Relaxed structures from a DFT study of a free-standing (001) film of 6 cation layers cut from polar orthorhombic (Pca21) HfO2; polar axis c, with 2 HF taken up on each face per 26 Å² cell, faces named by its polarization as cut

They can include metastable forms, forms that only their symmetry keeps from distorting, and reference structures, such as a clean host or a free molecule. Many lattices were held, and may come from another functional. Learned potentials proposed many of the starting structures, and made any amorphous part.

A film (4 F, 4 H, 12 Hf and 24 O atoms), relaxed in r2SCAN+rVV10:
44
Lattice="5.0147 0 0 0 5.2247 0 0 0 30" pbc="T T F"
F 2.197 0.4 7.046
H 0.836 1.694 6.988
F 2.818 3.012 7.046
H 4.18 4.306 6.988
O 0.271 2.356 7.412
O 4.745 4.968 7.413
Hf 3.612 1.375 8.273
Hf 1.404 3.988 8.273
O 2.28 2.407 9.397
O 2.736 5.02 9.398
O 4.774 1.188 9.932
O 0.243 3.8 9.933
Hf 1.078 2.231 11.056
Hf 3.939 4.844 11.056
O 2.491 0.974 11.985
O 2.525 3.586 11.984
O 0.02 0.834 12.455
O 4.997 3.446 12.455
Hf 3.569 2.187 13.378
Hf 1.448 4.8 13.378
O 2.871 0.513 14.46
O 2.145 3.125 14.459
O 4.655 2.18 15.114
O 0.364 4.793 15.115
Hf 3.959 0.508 16.197
Hf 1.059 3.12 16.197
O 2.49 1.858 17.113
O 2.529 4.471 17.113
O 0.021 1.724 17.593
O 4.998 4.336 17.594
Hf 1.449 0.466 18.513
Hf 3.57 3.078 18.513
O 2.759 1.506 19.641
O 2.259 4.119 19.641
O 0.243 0.313 20.178
O 4.777 2.925 20.178
Hf 3.965 1.335 21.309
Hf 1.054 3.948 21.309
F 2.273 0.338 22.082
F 2.745 2.951 22.082
O 0.283 2.389 22.584
O 4.735 5.002 22.584
H 0.908 1.794 23.012
H 4.111 4.407 23.012

A film (4 F, 4 H, 12 Hf and 24 O atoms), relaxed in r2SCAN+rVV10:
44
Lattice="5.0147 0 0 0 5.2247 0 0 0 30.4" pbc="T T F"
H 1.508 0.853 6.999
O 2.204 0.328 7.41
F 2.81 2.944 7.429
H 4.152 4.312 7.371
O 4.746 4.941 7.803
F 0.238 2.357 7.894
Hf 3.575 1.331 8.661
Hf 1.427 3.983 8.672
O 2.272 2.386 9.785
O 2.738 4.997 9.808
O 4.777 1.171 10.321
O 0.254 3.798 10.337
Hf 1.073 2.219 11.448
Hf 3.953 4.833 11.464
O 2.494 0.964 12.38
O 2.529 3.574 12.38
O 0.022 0.825 12.853
O 5.001 3.435 12.854
Hf 3.569 2.179 13.773
Hf 1.453 4.79 13.773
O 2.853 0.523 14.865
O 2.17 3.136 14.865
O 4.678 2.151 15.497
O 0.345 4.764 15.497
Hf 3.962 0.497 16.589
Hf 1.06 3.11 16.59
O 2.493 1.851 17.506
O 2.529 4.463 17.506
O 0.022 1.713 17.984
O 5 4.326 17.984
Hf 1.451 0.457 18.904
Hf 3.572 3.069 18.904
O 2.759 1.499 20.033
O 2.263 4.111 20.032
O 0.242 0.299 20.567
O 4.781 2.911 20.566
Hf 3.967 1.323 21.698
Hf 1.056 3.935 21.698
F 2.275 0.326 22.47
F 2.748 2.939 22.47
O 0.286 2.376 22.972
O 4.737 4.988 22.972
H 0.909 1.78 23.401
H 4.113 4.393 23.401

A film (4 F, 4 H, 12 Hf and 24 O atoms), relaxed in r2SCAN+rVV10:
44
Lattice="5.0147 0 0 0 5.2247 0 0 0 30" pbc="T T F"
F 2.209 0.425 7.047
H 0.848 1.718 6.988
F 2.829 3.037 7.047
H 4.191 4.33 6.988
O 0.282 2.38 7.413
O 4.756 4.992 7.414
Hf 3.624 1.4 8.274
Hf 1.415 4.012 8.274
O 2.294 2.434 9.399
O 2.745 5.046 9.4
O 4.788 1.207 9.931
O 0.251 3.82 9.931
Hf 1.089 2.253 11.056
Hf 3.95 4.865 11.056
O 2.504 0.999 11.988
O 2.534 3.611 11.989
O 0.028 0.853 12.453
O 5.009 3.465 12.453
Hf 3.58 2.211 13.38
Hf 1.457 4.824 13.38
O 2.844 0.568 14.479
O 2.192 3.18 14.479
O 4.701 2.168 15.096
O 0.335 4.78 15.096
Hf 3.967 0.527 16.196
Hf 1.068 3.14 16.196
O 2.501 1.883 17.115
O 2.534 4.495 17.115
O 0.027 1.743 17.591
O 5.007 4.356 17.59
Hf 1.456 0.489 18.513
Hf 3.577 3.101 18.513
O 2.764 1.531 19.643
O 2.269 4.143 19.642
O 0.247 0.332 20.176
O 4.786 2.944 20.176
Hf 3.972 1.356 21.308
Hf 1.061 3.969 21.308
F 2.28 0.36 22.082
F 2.753 2.972 22.081
O 0.29 2.411 22.583
O 4.743 5.024 22.583
H 0.914 1.816 23.012
H 4.119 4.428 23.012

A film (4 F, 4 H, 12 Hf and 24 O atoms), relaxed in r2SCAN+rVV10:
44
Lattice="5.0147 0 0 0 5.2247 0 0 0 30.4" pbc="T T F"
H 1.504 0.858 7.019
O 2.2 0.333 7.429
F 2.807 2.949 7.448
H 4.148 4.317 7.392
O 4.743 4.947 7.823
F 0.234 2.363 7.914
Hf 3.571 1.336 8.68
Hf 1.423 3.988 8.691
O 2.267 2.39 9.804
O 2.736 5.001 9.826
O 4.771 1.18 10.342
O 0.252 3.806 10.358
Hf 1.069 2.226 11.468
Hf 3.949 4.841 11.483
O 2.49 0.971 12.399
O 2.526 3.582 12.398
O 0.02 0.834 12.873
O 4.997 3.445 12.874
Hf 3.566 2.187 13.792
Hf 1.45 4.798 13.792
O 2.86 0.522 14.879
O 2.156 3.135 14.88
O 4.664 2.171 15.523
O 0.353 4.783 15.521
Hf 3.958 0.506 16.609
Hf 1.06 3.119 16.609
O 2.49 1.858 17.528
O 2.527 4.473 17.527
O 0.019 1.721 18.003
O 4.998 4.336 18.003
Hf 1.44 0.466 18.933
Hf 3.575 3.076 18.918
O 2.258 4.111 20.044
O 2.754 1.513 20.06
O 0.243 0.302 20.597
O 4.789 2.916 20.575
Hf 3.954 1.357 21.721
Hf 1.088 3.929 21.71
F 2.276 0.33 22.488
O 2.783 2.971 22.579
O 0.312 2.359 22.972
H 3.378 3.601 23.009
F 4.719 4.968 22.953
H 1.008 1.834 23.381
